Relaxed point defects in Ga12P9SbAs2 (Cm)

Each is one defect in a periodic cell, named by the atoms that it adds and removes. Nearby atoms may have rearranged, and its site needn't be the most stable one. Unless it was free, the lattice is the bulk crystal's, which may come from another functional.

One P vacancy (As6Ga36P26Sb3, charge -3), loosely relaxed in r2SCAN+rVV10:
71
Lattice="0 11.6738 0 10.1138 5.8369 -0.0008 0.001 0 -12.8545" pbc="T T T"
Ga 2.254 3.894 -12.792
Ga 5.857 5.856 -12.815
Ga 2.269 7.772 -12.802
Ga 5.702 9.748 -12.811
Ga 2.194 11.667 -12.8
Ga 5.713 13.642 -12.821
Sb 9.072 11.687 -10.453
P 2.37 3.831 -10.402
Ga 6.105 5.908 -10.416
Sb 8.566 7.474 -10.381
P 2.389 7.751 -10.423
P 5.574 9.808 -10.441
P 2.232 11.632 -10.423
P 5.619 13.586 -10.449
Sb 8.834 15.888 -10.353
Ga 4.65 7.731 -9.759
Ga 4.746 3.952 -9.672
Ga 4.456 11.699 -9.716
Ga 1.089 1.869 -9.597
Ga 1.378 5.803 -9.569
Ga 1.181 9.618 -9.627
Ga 7.717 9.729 -9.511
Ga 7.763 13.691 -9.525
P 7.903 5.842 -7.322
As 4.515 7.799 -7.256
As 4.493 11.688 -7.251
P 1.11 1.943 -7.201
As 4.515 3.89 -7.214
P 1.165 5.831 -7.183
P 1.142 9.708 -7.212
P 7.888 13.638 -7.158
P 7.881 9.748 -7.149
Ga 2.226 3.871 -6.377
Ga 5.743 5.856 -6.413
Ga 8.968 7.734 -6.424
Ga 2.248 7.794 -6.376
Ga 5.658 9.736 -6.386
Ga 2.196 11.667 -6.404
Ga 9.022 11.69 -6.42
Ga 5.674 13.623 -6.372
Ga 8.996 15.637 -6.434
P 2.269 3.872 -4.001
P 5.648 5.837 -4.046
P 2.277 7.775 -4.006
P 9.029 7.796 -4.037
P 5.633 9.744 -4.027
P 2.249 11.671 -4.011
P 9.035 11.672 -4.022
P 5.641 13.606 -4.016
P 9.038 15.544 -4.05
Ga 7.91 5.828 -3.314
Ga 7.877 9.726 -3.255
Ga 1.142 1.941 -3.174
Ga 4.532 3.89 -3.247
Ga 1.176 5.827 -3.211
Ga 4.535 7.785 -3.249
Ga 1.155 9.711 -3.195
Ga 4.503 11.674 -3.24
Ga 7.888 13.621 -3.247
P 7.981 5.827 -1.01
P 7.89 9.739 -0.895
P 7.904 13.63 -0.888
P 1.137 1.959 -0.786
As 4.548 3.931 -0.807
P 1.177 5.833 -0.834
As 4.562 7.776 -0.82
P 1.166 9.705 -0.819
As 4.499 11.695 -0.793
Ga 9.025 11.68 -0.187
Ga 8.974 7.775 -0.107
Ga 9.029 15.57 -0.08

One P vacancy (As6Ga36P26Sb3, charge +1), loosely relaxed in r2SCAN+rVV10:
71
Lattice="0 11.6738 0 10.1138 5.8369 -0.0008 0.001 0 -12.8545" pbc="T T T"
Ga 2.193 3.911 -12.799
Ga 2.189 7.789 -12.783
Ga 5.752 9.778 -12.826
Ga 2.198 11.685 -12.83
Ga 5.75 13.583 -12.829
P 5.679 9.76 -10.458
P 2.292 11.667 -10.452
Sb 9.109 11.696 -10.504
P 5.638 13.565 -10.463
P 2.385 3.908 -10.417
Sb 8.849 7.597 -10.442
P 2.407 7.795 -10.406
Sb 8.798 15.756 -10.439
Ga 4.671 3.89 -9.672
Ga 4.707 7.756 -9.657
Ga 4.486 11.642 -9.667
Ga 6.75 5.842 -9.59
Ga 1.234 9.744 -9.56
Ga 1.273 1.912 -9.55
Ga 1.379 5.852 -9.536
Ga 7.777 9.749 -9.487
Ga 7.731 13.606 -9.482
P 7.745 5.843 -7.27
P 1.111 1.934 -7.194
As 4.481 3.874 -7.218
P 1.138 5.835 -7.182
As 4.484 7.781 -7.214
P 1.097 9.731 -7.196
P 7.868 9.752 -7.155
As 4.469 11.664 -7.231
P 7.856 13.599 -7.152
Ga 8.953 7.762 -6.482
Ga 8.944 15.592 -6.481
Ga 2.185 3.881 -6.374
Ga 2.185 7.794 -6.381
Ga 5.657 9.732 -6.379
Ga 2.182 11.665 -6.372
Ga 9.019 11.678 -6.406
Ga 5.647 13.603 -6.372
Ga 5.619 5.827 -6.302
P 9.005 7.775 -4.084
P 9.001 15.559 -4.08
P 2.246 3.883 -4.009
P 5.604 5.829 -3.971
P 2.244 7.789 -4.011
P 5.628 9.725 -4.028
P 2.243 11.669 -4.002
P 9.022 11.668 -4.032
P 5.621 13.599 -4.022
Ga 4.493 3.857 -3.267
Ga 7.885 5.832 -3.335
Ga 4.492 7.802 -3.273
Ga 7.876 9.716 -3.294
Ga 4.499 11.66 -3.261
Ga 7.869 13.619 -3.295
Ga 1.128 1.941 -3.225
Ga 1.159 5.836 -3.227
Ga 1.125 9.727 -3.223
P 7.968 5.849 -0.973
P 7.901 9.745 -0.93
P 7.897 13.625 -0.93
P 1.148 1.965 -0.83
As 4.501 3.838 -0.787
P 1.177 5.848 -0.848
As 4.488 7.861 -0.79
P 1.139 9.732 -0.827
As 4.502 11.681 -0.811
Ga 5.717 5.852 -0.483
Ga 9.01 7.821 -0.171
Ga 9.031 11.686 -0.237
Ga 8.997 15.556 -0.168

One P vacancy (As6Ga36P26Sb3, charge -1), loosely relaxed in r2SCAN+rVV10:
71
Lattice="0 11.6738 0 10.1138 5.8369 -0.0008 0.001 0 -12.8545" pbc="T T T"
Ga 2.208 3.912 -12.796
Ga 2.144 7.841 -12.847
Ga 2.176 11.697 -12.843
Ga 5.696 13.7 -12.83
Ga 5.503 6.142 -12.562
P 2.404 7.757 -10.481
P 5.648 9.696 -10.508
Sb 9.104 11.609 -10.495
P 2.293 11.657 -10.457
P 5.664 13.556 -10.455
P 2.461 3.894 -10.405
Sb 8.811 7.565 -10.409
Sb 8.931 15.645 -10.42
Ga 4.807 7.446 -10.211
Ga 4.503 11.615 -9.719
Ga 1.263 1.914 -9.559
Ga 4.805 3.926 -9.621
Ga 1.391 5.82 -9.574
Ga 1.301 9.687 -9.573
Ga 6.989 5.622 -9.493
Ga 7.748 9.69 -9.503
Ga 7.787 13.553 -9.501
As 4.559 7.696 -7.486
As 4.504 11.648 -7.265
P 1.127 1.919 -7.185
As 4.502 3.852 -7.186
P 1.157 5.811 -7.205
P 7.84 5.799 -7.188
P 1.146 9.702 -7.201
P 7.891 9.728 -7.159
P 7.887 13.602 -7.147
Ga 2.291 7.755 -6.464
Ga 5.649 9.655 -6.476
Ga 2.208 3.864 -6.363
Ga 8.979 7.743 -6.434
Ga 2.218 11.65 -6.387
Ga 9.029 11.672 -6.413
Ga 5.673 13.588 -6.358
Ga 8.998 15.574 -6.414
Ga 5.648 5.836 -6.338
P 2.239 7.793 -4.077
P 5.612 9.736 -4.102
P 2.248 3.882 -3.99
P 5.573 5.863 -4.004
P 8.985 7.77 -4.033
P 2.231 11.68 -4.012
P 9.014 11.677 -4.034
P 5.607 13.638 -4.005
P 8.978 15.586 -4.02
Ga 4.469 7.832 -3.306
Ga 7.851 9.726 -3.296
Ga 4.493 11.677 -3.287
Ga 7.859 13.625 -3.269
Ga 1.112 1.949 -3.197
Ga 4.495 3.922 -3.185
Ga 1.156 5.845 -3.234
Ga 7.801 5.854 -3.219
Ga 1.119 9.728 -3.231
P 1.147 5.858 -0.857
As 4.413 7.961 -0.902
P 7.869 9.773 -0.935
P 7.87 13.665 -0.908
P 1.096 1.978 -0.807
P 7.722 5.912 -0.839
P 1.063 9.778 -0.846
As 4.476 11.774 -0.835
As 4.52 4.038 -0.703
Ga 8.937 7.809 -0.152
Ga 9.002 11.712 -0.226
Ga 8.916 15.652 -0.163
Ga 5.69 9.838 -0.019

One P vacancy (As6Ga36P26Sb3, charge -2, atomic moments summing to 0.6 μB), loosely relaxed in r2SCAN+rVV10:
71
Lattice="0 11.6738 0 10.1138 5.8369 -0.0008 0.001 0 -12.8545" pbc="T T T"
Ga 2.263 3.911 -12.802
Ga 5.87 5.856 -12.841
Ga 2.261 7.785 -12.8
Ga 5.715 9.742 -12.824
Ga 2.202 11.68 -12.813
Ga 5.711 13.637 -12.825
Sb 9.057 11.682 -10.465
P 5.593 13.557 -10.451
P 2.353 3.864 -10.409
Ga 6.07 5.822 -10.44
Sb 8.69 7.464 -10.395
P 2.353 7.793 -10.414
P 5.592 9.768 -10.449
P 2.244 11.655 -10.432
Sb 8.743 15.872 -10.395
Ga 4.682 3.901 -9.655
Ga 4.637 7.719 -9.722
Ga 4.46 11.653 -9.688
Ga 1.162 1.897 -9.568
Ga 1.358 5.83 -9.561
Ga 1.16 9.698 -9.595
Ga 7.711 9.702 -9.493
Ga 7.705 13.656 -9.492
P 7.902 5.84 -7.33
P 1.127 1.947 -7.188
As 4.513 3.881 -7.208
P 1.161 5.838 -7.183
As 4.516 7.79 -7.242
P 1.133 9.718 -7.199
As 4.496 11.671 -7.235
P 7.885 9.734 -7.147
P 7.881 13.631 -7.146
Ga 2.227 3.885 -6.371
Ga 5.746 5.843 -6.411
Ga 8.981 7.726 -6.426
Ga 2.243 7.796 -6.374
Ga 5.666 9.725 -6.372
Ga 2.202 11.667 -6.388
Ga 9.024 11.683 -6.416
Ga 5.668 13.613 -6.364
Ga 8.989 15.634 -6.429
P 2.274 3.884 -4.001
P 5.652 5.833 -4.047
P 2.278 7.782 -4.003
P 9.039 7.798 -4.045
P 5.639 9.733 -4.017
P 2.253 11.672 -4.003
P 9.035 11.673 -4.022
P 5.638 13.601 -4.012
P 9.038 15.545 -4.049
Ga 4.536 3.888 -3.251
Ga 7.915 5.834 -3.337
Ga 7.885 9.723 -3.258
Ga 7.884 13.622 -3.255
Ga 1.154 1.95 -3.189
Ga 1.177 5.835 -3.213
Ga 4.536 7.776 -3.248
Ga 1.153 9.716 -3.196
Ga 4.507 11.665 -3.241
P 7.983 5.861 -1.03
P 7.903 9.746 -0.895
P 7.9 13.645 -0.891
P 1.164 1.975 -0.802
As 4.558 3.932 -0.808
P 1.18 5.845 -0.833
As 4.558 7.775 -0.81
P 1.16 9.72 -0.812
As 4.507 11.688 -0.794
Ga 9.028 11.695 -0.203
Ga 9.011 7.791 -0.13
Ga 9.012 15.602 -0.129

One As vacancy (As5Ga36P27Sb3, charge -3), loosely relaxed in r2SCAN+rVV10:
71
Lattice="0 11.6738 0 10.1138 5.8369 -0.0008 0.001 0 -12.8545" pbc="T T T"
Ga 5.723 13.665 -12.852
Ga 2.206 3.915 -12.806
Ga 5.692 5.851 -12.812
Ga 2.21 7.81 -12.808
Ga 5.709 9.761 -12.799
Ga 2.197 11.707 -12.795
Sb 8.99 7.833 -10.45
Sb 8.993 11.735 -10.461
P 5.654 13.717 -10.519
Sb 9.03 15.595 -10.464
P 2.305 3.915 -10.428
P 5.58 5.876 -10.435
P 2.307 7.823 -10.421
P 5.58 9.805 -10.431
P 2.349 11.725 -10.423
Ga 4.523 7.843 -9.664
Ga 4.51 3.918 -9.628
Ga 4.575 11.834 -9.611
Ga 1.291 1.961 -9.518
Ga 1.296 5.862 -9.541
Ga 7.706 5.862 -9.479
Ga 1.325 9.793 -9.517
Ga 7.694 9.785 -9.446
Ga 7.725 13.677 -9.397
P 1.095 1.999 -7.162
As 4.62 3.57 -7.214
P 1.2 5.879 -7.181
As 4.592 7.869 -7.206
P 1.2 9.822 -7.153
Ga 4.587 11.972 -7.179
P 7.862 5.833 -7.141
P 7.92 9.774 -7.118
P 7.712 13.622 -7.085
Ga 9.036 11.781 -6.476
Ga 8.998 15.508 -6.47
Ga 2.317 3.914 -6.448
Ga 5.604 5.715 -6.438
Ga 2.278 7.845 -6.416
Ga 8.987 7.809 -6.429
Ga 5.708 9.987 -6.343
Ga 2.328 11.827 -6.342
P 5.566 13.556 -4.229
P 5.597 5.79 -4.055
P 9.011 11.689 -4.064
P 8.987 15.544 -4.062
P 2.257 3.894 -4.043
P 2.256 7.791 -4.025
P 8.997 7.782 -4.037
P 5.615 9.726 -3.985
P 2.226 11.678 -3.966
Ga 7.745 13.605 -3.353
Ga 4.533 3.774 -3.303
Ga 7.846 5.821 -3.306
Ga 4.518 7.76 -3.274
Ga 7.861 9.744 -3.289
Ga 1.139 1.958 -3.226
Ga 1.143 5.832 -3.245
Ga 1.116 9.732 -3.228
Ga 4.514 11.72 -3.234
P 7.88 13.65 -0.969
P 7.868 5.863 -0.927
P 7.881 9.766 -0.918
P 1.133 1.977 -0.838
As 4.495 3.919 -0.833
P 1.153 5.863 -0.848
As 4.512 7.807 -0.805
P 1.146 9.747 -0.84
As 4.5 11.701 -0.778
Ga 8.988 7.814 -0.191
Ga 9.001 11.718 -0.202
Ga 8.996 15.584 -0.206

One As vacancy (As5Ga36P27Sb3, charge +1), loosely relaxed in r2SCAN+rVV10:
71
Lattice="0 11.6738 0 10.1138 5.8369 -0.0008 0.001 0 -12.8545" pbc="T T T"
Ga 2.196 3.896 -12.841
Ga 5.685 5.839 -12.832
Ga 2.201 7.792 -12.844
Ga 2.162 11.682 -12.846
P 2.284 3.885 -10.453
P 2.289 7.784 -10.458
Sb 8.97 7.774 -10.478
P 5.645 9.665 -10.462
Sb 9.015 11.676 -10.492
P 5.624 13.638 -10.467
Sb 8.976 15.566 -10.476
P 5.563 5.818 -10.443
P 2.238 11.675 -10.427
Ga 4.515 11.647 -10.172
Ga 4.473 3.873 -9.681
Ga 4.478 7.766 -9.686
Ga 1.256 1.967 -9.561
Ga 1.298 5.836 -9.566
Ga 1.262 9.7 -9.57
Ga 7.681 5.833 -9.489
Ga 7.751 9.75 -9.456
Ga 7.737 13.597 -9.47
P 1.113 1.978 -7.198
As 4.544 3.74 -7.234
P 1.203 5.835 -7.206
P 7.857 5.855 -7.16
As 4.534 7.935 -7.241
P 1.136 9.701 -7.203
P 7.861 9.794 -7.137
P 7.861 13.582 -7.145
Ga 2.26 3.89 -6.375
Ga 5.645 5.847 -6.379
Ga 2.261 7.78 -6.373
Ga 8.953 7.812 -6.397
Ga 5.597 10.117 -6.413
Ga 9.083 11.686 -6.423
Ga 5.604 13.242 -6.41
Ga 8.958 15.579 -6.396
Ga 1.941 11.679 -6.267
P 5.61 9.758 -4.051
P 2.25 3.89 -4.014
P 5.606 5.833 -4.033
P 2.251 7.781 -4.014
P 8.997 7.782 -4.032
P 2.253 11.678 -3.972
P 9.034 11.675 -4.043
P 5.609 13.583 -4.049
P 8.997 15.565 -4.03
Ga 4.5 3.873 -3.283
Ga 7.847 5.836 -3.277
Ga 4.501 7.793 -3.281
Ga 7.859 9.746 -3.302
Ga 7.857 13.601 -3.299
Ga 1.127 1.967 -3.22
Ga 1.154 5.835 -3.219
Ga 1.13 9.708 -3.222
Ga 4.529 11.668 -3.202
P 7.859 5.847 -0.915
P 7.881 9.748 -0.938
P 7.875 13.625 -0.936
P 1.124 1.957 -0.843
As 4.495 3.895 -0.826
P 1.146 5.844 -0.847
As 4.501 7.789 -0.823
P 1.126 9.729 -0.845
As 4.488 11.674 -0.764
Ga 8.977 7.796 -0.216
Ga 9 11.688 -0.222
Ga 8.98 15.573 -0.214
Ga 5.717 9.714 -0.007
Ga 5.707 13.639 -0.011

One As vacancy (As5Ga36P27Sb3, charge -1), loosely relaxed in r2SCAN+rVV10:
71
Lattice="0 11.6738 0 10.1138 5.8369 -0.0008 0.001 0 -12.8545" pbc="T T T"
Ga 5.687 5.845 -12.844
Ga 5.793 10.269 -12.8
Ga 5.796 13.067 -12.807
P 2.402 11.665 -10.69
P 2.306 3.879 -10.461
P 5.592 5.821 -10.457
P 2.303 7.769 -10.46
Sb 8.996 7.784 -10.47
Sb 9.013 11.666 -10.48
Sb 9.002 15.562 -10.469
P 5.623 9.736 -10.442
P 5.629 13.567 -10.443
Ga 1.332 1.877 -9.667
Ga 4.52 3.851 -9.735
Ga 4.516 7.788 -9.725
Ga 1.336 9.768 -9.666
Ga 4.507 11.654 -9.666
Ga 1.292 5.819 -9.567
Ga 7.705 5.836 -9.491
Ga 7.711 9.736 -9.443
Ga 7.724 13.602 -9.449
P 1.119 1.934 -7.264
As 4.512 3.871 -7.254
P 1.119 9.727 -7.262
P 1.136 5.828 -7.204
As 4.508 7.809 -7.243
As 4.44 11.673 -7.223
P 7.844 5.844 -7.15
P 7.824 9.752 -7.1
P 7.828 13.611 -7.107
Ga 2.218 3.869 -6.419
Ga 5.622 5.841 -6.36
Ga 2.212 7.79 -6.417
Ga 8.988 7.796 -6.437
Ga 2.151 11.669 -6.396
Ga 9.011 11.679 -6.409
Ga 8.987 15.564 -6.438
Ga 5.596 9.776 -6.263
Ga 5.595 13.581 -6.287
P 8.918 7.797 -4.056
P 2.076 11.66 -4.055
P 8.912 15.527 -4.058
P 2.231 3.867 -4.048
P 5.553 5.835 -3.999
P 2.219 7.773 -4.049
P 8.99 11.66 -4.039
P 5.486 9.831 -3.881
P 5.49 13.519 -3.908
Ga 1.042 1.97 -3.255
Ga 1.14 5.818 -3.251
Ga 7.814 5.828 -3.29
Ga 1.042 9.679 -3.262
Ga 7.787 9.751 -3.259
Ga 7.785 13.57 -3.276
Ga 4.472 3.859 -3.203
Ga 4.459 7.811 -3.212
Ga 4.143 11.702 -2.843
P 1.134 1.957 -0.893
P 1.281 5.833 -0.872
P 7.867 5.85 -0.929
P 1.157 9.725 -0.896
P 7.946 9.771 -0.914
P 7.938 13.584 -0.926
As 4.6 3.667 -0.754
As 4.587 8.004 -0.765
Ga 2.498 11.696 -0.465
Ga 8.996 7.79 -0.205
Ga 9.142 11.677 -0.241
Ga 8.998 15.591 -0.203
Ga 2.273 3.851 -0.009
Ga 2.275 7.82 -0.005

One As vacancy (As5Ga36P27Sb3, charge -2, atomic moments summing to 0.6 μB), loosely relaxed in r2SCAN+rVV10:
71
Lattice="0 11.6738 0 10.1138 5.8369 -0.0008 0.001 0 -12.8545" pbc="T T T"
Ga 5.673 5.851 -12.854
Ga 5.669 13.029 -12.819
P 2.342 11.668 -10.587
P 2.288 3.882 -10.463
P 5.58 5.825 -10.462
P 2.282 7.781 -10.454
Sb 8.991 7.783 -10.479
P 5.59 9.748 -10.48
Sb 9.001 11.667 -10.494
Sb 8.989 15.557 -10.474
P 5.593 13.566 -10.446
Ga 4.503 3.854 -9.739
Ga 4.504 7.796 -9.741
Ga 4.475 11.652 -9.65
Ga 1.312 1.89 -9.62
Ga 1.281 5.824 -9.568
Ga 1.308 9.768 -9.614
Ga 7.697 5.835 -9.496
Ga 7.684 9.733 -9.49
Ga 7.697 13.6 -9.476
As 4.506 3.867 -7.259
As 4.498 7.792 -7.261
P 1.125 1.934 -7.231
P 1.138 5.827 -7.199
P 7.847 5.84 -7.15
P 1.118 9.722 -7.225
As 4.462 11.662 -7.216
P 7.844 9.745 -7.145
P 7.838 13.609 -7.132
Ga 2.218 3.871 -6.398
Ga 5.623 5.833 -6.365
Ga 2.211 7.786 -6.396
Ga 8.993 7.794 -6.433
Ga 2.173 11.665 -6.367
Ga 9.008 11.675 -6.418
Ga 8.988 15.558 -6.427
Ga 5.627 9.739 -6.311
Ga 5.615 13.585 -6.302
P 8.955 7.781 -4.056
P 2.237 3.866 -4.033
P 5.568 5.821 -4.004
P 2.231 7.775 -4.033
P 5.538 9.774 -3.963
P 2.164 11.654 -4.029
P 8.996 11.658 -4.046
P 8.946 15.532 -4.047
P 5.528 13.52 -3.945
Ga 7.828 5.824 -3.288
Ga 7.809 9.728 -3.278
Ga 7.797 13.582 -3.278
Ga 1.083 1.939 -3.237
Ga 4.489 3.839 -3.219
Ga 1.143 5.821 -3.244
Ga 4.481 7.801 -3.224
Ga 1.082 9.707 -3.235
Ga 4.291 11.639 -2.804
P 1.125 1.958 -0.875
P 7.861 5.849 -0.926
P 1.246 5.861 -0.866
P 1.178 9.783 -0.868
P 7.922 9.767 -0.929
P 7.869 13.585 -0.922
As 4.573 3.688 -0.766
As 4.566 8.003 -0.775
Ga 9.097 11.686 -0.26
Ga 2.626 11.784 -0.346
Ga 8.994 7.8 -0.219
Ga 9.001 15.579 -0.217
Ga 2.239 3.869 -0.021
Ga 2.246 7.849 -0.007
Ga 5.742 10.314 -0.027

One Sb vacancy (As6Ga36P27Sb2, charge -3), loosely relaxed in r2SCAN+rVV10:
71
Lattice="0 11.6738 0 10.1138 5.8369 -0.0008 0.001 0 -12.8545" pbc="T T T"
Ga 5.693 5.839 -12.853
Ga 5.709 13.635 -12.853
Ga 2.182 3.924 -12.817
Ga 2.182 7.766 -12.805
Ga 5.728 9.731 -12.822
Ga 8.949 11.703 -12.41
P 5.594 5.817 -10.469
P 5.731 9.761 -10.45
P 2.216 11.615 -10.467
P 5.576 13.585 -10.48
P 2.255 3.883 -10.441
P 2.208 7.67 -10.427
Sb 8.911 8.009 -10.438
Sb 8.935 15.296 -10.445
Ga 4.495 7.797 -9.761
Ga 4.456 11.63 -9.8
Ga 4.473 3.865 -9.739
Ga 0.666 5.647 -9.742
Ga 7.753 12.986 -9.65
Ga 1.249 1.925 -9.623
Ga 1.253 9.637 -9.584
Ga 8.06 10.5 -9.606
Ga 7.739 5.808 -9.537
As 4.497 3.889 -7.267
As 4.513 7.8 -7.277
As 4.505 11.677 -7.301
P 1.143 1.951 -7.222
P 1.117 5.847 -7.238
P 7.89 5.847 -7.176
P 1.15 9.719 -7.195
P 7.922 9.798 -7.221
P 7.905 13.59 -7.227
Ga 9.007 7.832 -6.455
Ga 2.191 3.934 -6.404
Ga 5.663 5.842 -6.416
Ga 2.218 7.747 -6.392
Ga 5.713 9.747 -6.431
Ga 2.228 11.683 -6.411
Ga 5.703 13.615 -6.427
Ga 9.005 15.543 -6.445
Ga 9.044 11.694 -6.34
P 9.004 7.792 -4.053
P 5.628 9.725 -4.058
P 5.622 13.614 -4.057
P 2.232 3.901 -4.02
P 5.618 5.838 -4.047
P 2.246 7.771 -4.01
P 2.248 11.673 -4.035
P 9.012 11.68 -3.987
P 9.007 15.555 -4.046
Ga 4.491 3.883 -3.279
Ga 7.872 5.837 -3.279
Ga 4.499 7.791 -3.259
Ga 4.506 11.666 -3.275
Ga 1.136 1.946 -3.225
Ga 1.142 9.722 -3.227
Ga 7.862 9.738 -3.221
Ga 7.855 13.614 -3.219
Ga 1.129 5.838 -3.131
P 7.886 5.851 -0.903
P 1.13 9.729 -0.852
P 7.898 9.798 -0.875
P 7.898 13.588 -0.879
P 1.122 1.96 -0.85
As 4.485 3.898 -0.828
P 1.058 5.853 -0.767
As 4.494 7.799 -0.805
As 4.499 11.675 -0.825
Ga 8.969 7.832 -0.182
Ga 8.976 15.546 -0.19
Ga 2.182 11.68 -0.002

One Sb vacancy (As6Ga36P27Sb2, charge +1), loosely relaxed in r2SCAN+rVV10:
71
Lattice="0 11.6738 0 10.1138 5.8369 -0.0008 0.001 0 -12.8545" pbc="T T T"
Ga 2.214 3.866 -12.836
Ga 5.704 5.842 -12.837
Ga 2.204 7.811 -12.847
Ga 5.644 9.755 -12.812
Ga 2.167 11.673 -12.845
Ga 5.635 13.599 -12.803
P 2.303 3.857 -10.45
P 5.601 5.818 -10.464
P 2.278 7.808 -10.454
P 2.176 11.669 -10.46
Sb 8.911 8.028 -10.436
P 5.612 9.776 -10.448
P 5.6 13.539 -10.444
Sb 8.921 15.331 -10.435
Ga 4.56 3.853 -9.686
Ga 4.554 7.775 -9.687
Ga 4.389 11.656 -9.737
Ga 1.214 1.946 -9.552
Ga 7.788 10.317 -9.562
Ga 7.785 13.048 -9.564
Ga 1.558 5.828 -9.462
Ga 7.728 5.837 -9.5
Ga 1.211 9.721 -9.539
As 4.458 11.673 -7.275
P 1.125 1.943 -7.186
As 4.504 3.889 -7.243
P 1.123 5.831 -7.175
P 7.87 5.842 -7.155
As 4.502 7.779 -7.242
P 1.124 9.728 -7.18
P 7.872 9.78 -7.206
P 7.875 13.576 -7.211
Ga 2.219 3.872 -6.378
Ga 5.661 5.834 -6.371
Ga 2.218 7.796 -6.376
Ga 8.992 7.812 -6.439
Ga 5.656 9.75 -6.422
Ga 2.198 11.674 -6.372
Ga 8.969 11.679 -6.36
Ga 5.66 13.593 -6.422
Ga 8.989 15.545 -6.442
P 5.605 9.727 -4.06
P 5.604 13.599 -4.059
P 2.249 3.881 -4.007
P 5.616 5.828 -4.019
P 2.246 7.774 -4.006
P 8.995 7.786 -4.044
P 2.226 11.666 -4.013
P 9.011 11.67 -3.993
P 8.99 15.549 -4.047
Ga 4.507 3.873 -3.27
Ga 7.864 5.832 -3.275
Ga 4.506 7.78 -3.269
Ga 7.839 9.72 -3.294
Ga 4.482 11.663 -3.283
Ga 7.835 13.619 -3.29
Ga 1.125 1.941 -3.228
Ga 1.152 5.826 -3.218
Ga 1.121 9.716 -3.234
P 7.886 5.853 -0.897
P 1.12 9.727 -0.855
P 7.831 9.72 -0.904
P 7.819 13.662 -0.897
P 1.127 1.952 -0.849
As 4.508 3.897 -0.814
P 1.153 5.834 -0.794
As 4.503 7.787 -0.811
As 4.465 11.677 -0.831
Ga 8.969 11.693 -0.55
Ga 9.005 7.798 -0.164
Ga 9 15.58 -0.163

One Sb vacancy (As6Ga36P27Sb2, charge -1), loosely relaxed in r2SCAN+rVV10:
71
Lattice="0 11.6738 0 10.1138 5.8369 -0.0008 0.001 0 -12.8545" pbc="T T T"
Ga 5.723 5.838 -12.852
Ga 5.766 9.774 -12.819
Ga 5.761 13.595 -12.801
Ga 9.351 11.662 -12.574
P 2.259 3.885 -10.503
P 5.593 5.82 -10.473
P 2.246 7.788 -10.498
P 5.555 9.766 -10.454
P 2.124 11.672 -10.47
Sb 8.864 8.055 -10.412
P 5.539 13.567 -10.436
Sb 8.883 15.285 -10.412
Ga 0.877 5.824 -10.083
Ga 4.343 11.663 -9.761
Ga 4.479 3.884 -9.719
Ga 4.483 7.756 -9.723
Ga 1.188 1.979 -9.595
Ga 1.19 9.69 -9.578
Ga 7.726 5.825 -9.505
Ga 7.672 10.354 -9.495
Ga 7.68 12.997 -9.49
P 0.982 5.834 -7.444
As 4.475 3.888 -7.262
As 4.471 7.778 -7.264
As 4.462 11.675 -7.274
P 1.099 1.942 -7.212
P 1.109 9.737 -7.202
P 7.827 9.772 -7.16
P 7.845 13.589 -7.16
P 7.859 5.839 -7.149
Ga 2.142 3.945 -6.498
Ga 2.141 7.727 -6.499
Ga 5.638 5.833 -6.393
Ga 8.97 7.816 -6.426
Ga 5.628 9.739 -6.369
Ga 2.198 11.682 -6.387
Ga 8.979 11.675 -6.355
Ga 5.643 13.607 -6.371
Ga 8.977 15.542 -6.422
P 2.25 3.899 -4.089
P 2.253 7.767 -4.092
P 5.631 5.826 -4.035
P 8.989 7.797 -4.018
P 5.648 9.734 -4
P 2.242 11.673 -4.024
P 9.052 11.663 -3.993
P 5.648 13.592 -4.001
P 8.992 15.53 -4.017
Ga 1.136 1.959 -3.253
Ga 4.506 3.874 -3.291
Ga 7.878 5.825 -3.25
Ga 4.508 7.779 -3.291
Ga 1.14 9.709 -3.26
Ga 1.185 5.834 -3.223
Ga 7.901 9.765 -3.166
Ga 4.491 11.664 -3.247
Ga 7.898 13.559 -3.163
P 1.149 1.959 -0.873
P 7.921 5.836 -0.876
P 1.309 5.85 -0.868
P 1.156 9.732 -0.88
As 4.584 3.865 -0.836
As 4.594 7.823 -0.836
P 7.999 9.838 -0.768
As 4.51 11.686 -0.801
P 7.998 13.513 -0.759
Ga 9.016 7.808 -0.148
Ga 9.027 15.541 -0.15
Ga 2.29 3.86 -0.016
Ga 2.296 7.837 -0.017
Ga 2.189 11.683 -0.005
